Relaxed structures: Fm-3m NdTe(100) on Fd-3m LaMg2(100)

2 cells of NdTe(100) on 1 of LaMg2(100), with [010] along [011]; the film is strained by −2.3% and −2.3% in the plane and +0.6% along its normal. The learned potential PET-MAD placed the film on the substrate, for up to three pairs of terminations. DFT then relaxed up to 6 Å on each side of the interface, with the rest of the substrate held and the rest of the film rigid, and the same atoms of each slab alone.

The interface (6 La, 12 Mg, 8 Nd and 8 Te atoms), relaxed in r2SCAN+rVV10:
34
Lattice="6.1934 0 0 0 6.1934 0 0 0 38.4" pbc="T T F"
La 3.102 3.091 7.162
Mg 1.529 6.189 7.931
Mg 4.658 6.191 7.926
La 0 3.091 8.977
Mg 3.101 1.547 10.127
Mg 3.099 4.644 10.124
La 6.191 0.003 11.205
Mg 1.548 3.097 12.275
Mg 4.645 3.097 12.275
La 3.097 0 13.37
Mg 0.002 1.546 14.49
Mg 0.002 4.653 14.489
La 3.099 3.101 15.391
Mg 1.509 0.004 16.674
Mg 4.699 0.004 16.672
La 0.011 3.101 17.907
Mg 3.108 1.577 18.598
Mg 3.108 4.626 18.598
Nd 0.013 0.005 20.169
Te 0.022 3.102 21.229
Te 3.111 0.006 21.261
Nd 3.12 3.103 21.497
Nd 0.023 3.102 24.346
Nd 3.121 0.006 24.388
Te 0.024 0.006 24.485
Te 3.12 3.103 24.632
Te 3.121 0.006 27.593
Te 0.025 3.103 27.593
Nd 0.023 0.007 27.834
Nd 3.12 3.103 27.834
Nd 3.115 0.014 30.699
Nd 0.018 3.111 30.699
Te 0.019 0.013 31.236
Te 3.115 3.11 31.236

The strained slab of Fm-3m NdTe(100) alone (8 Nd and 8 Te atoms), relaxed in r2SCAN+rVV10:
16
Lattice="6.1934 0 0 0 6.1934 0 0 0 24" pbc="T T F"
Te 3.139 0.011 6.767
Te 0.042 3.108 6.767
Nd 0.042 0.011 7.478
Nd 3.139 3.108 7.478
Nd 3.139 0.01 9.996
Nd 0.042 3.107 9.996
Te 0.042 0.01 10.593
Te 3.139 3.107 10.593
Te 3.14 0.007 13.525
Te 0.043 3.104 13.525
Nd 0.042 0.007 13.767
Nd 3.138 3.104 13.767
Nd 3.133 0.015 16.631
Nd 0.036 3.112 16.631
Te 0.037 0.014 17.168
Te 3.134 3.111 17.168

The interface (6 La, 12 Mg, 8 Nd and 8 Te atoms), relaxed in r2SCAN+rVV10:
34
Lattice="6.1934 0 0 0 6.1934 0 0 0 38.4" pbc="T T F"
Mg 1.531 0.002 7.004
Mg 4.656 6.193 7.005
La 6.184 3.093 8.047
Mg 3.096 1.57 9.056
Mg 3.092 4.625 9.054
La 6.188 0.003 10.024
Mg 1.549 3.096 11.228
Mg 4.645 3.099 11.224
La 3.097 0 12.287
Mg 0 1.548 13.382
Mg 0 4.645 13.382
La 3.096 3.088 14.723
Mg 1.609 6.184 15.487
Mg 4.588 6.184 15.491
La 0.008 3.072 16.709
Mg 3.105 1.56 18.087
Mg 3.104 4.594 18.081
La 0.009 6.171 18.318
Nd 0.014 3.068 20.492
Nd 3.111 6.16 21.247
Te 3.11 3.063 21.305
Te 0.014 6.162 21.481
Nd 3.115 3.056 24.439
Te 0.018 3.054 24.505
Nd 0.017 6.151 24.533
Te 3.114 6.152 24.578
Te 3.115 3.052 27.645
Te 0.018 6.149 27.645
Nd 0.017 3.052 27.887
Nd 3.113 6.149 27.887
Nd 3.108 3.06 30.752
Nd 0.011 6.157 30.752
Te 0.012 3.059 31.289
Te 3.108 6.156 31.289

The interface (6 La, 12 Mg, 8 Nd and 8 Te atoms), relaxed in r2SCAN+rVV10:
34
Lattice="6.1934 0 0 0 6.1934 0 0 0 38.4" pbc="T T F"
Mg 4.965 6.186 6.714
La 0.02 3.088 7.727
Mg 3.111 1.541 8.636
Mg 3.111 4.647 8.636
La 6.163 0.003 9.698
Mg 1.559 3.096 10.832
Mg 4.645 3.097 10.838
La 3.091 6.192 11.952
Mg 0 1.548 12.986
Mg 0 4.645 12.986
La 3.075 3.095 14.18
Mg 1.551 6.192 15.223
Mg 4.635 6.193 15.208
La 6.182 3.096 16.159
Mg 3.06 1.517 17.477
Mg 3.061 4.673 17.476
La 0.029 6.191 18.467
Mg 4.833 3.094 19.204
Nd 3.647 0 20.959
Te 0.581 6.19 21.675
Nd 0.541 3.093 21.765
Te 3.601 3.096 21.807
Nd 0.504 6.19 24.791
Te 3.602 6.19 24.845
Nd 3.624 3.093 24.888
Te 0.52 3.093 24.98
Te 3.595 3.094 28.008
Te 0.498 6.191 28.008
Nd 0.496 3.094 28.25
Nd 3.593 6.191 28.25
Nd 0.491 0.005 31.115
Nd 3.588 3.102 31.115
Te 3.588 0.004 31.651
Te 0.492 3.101 31.651
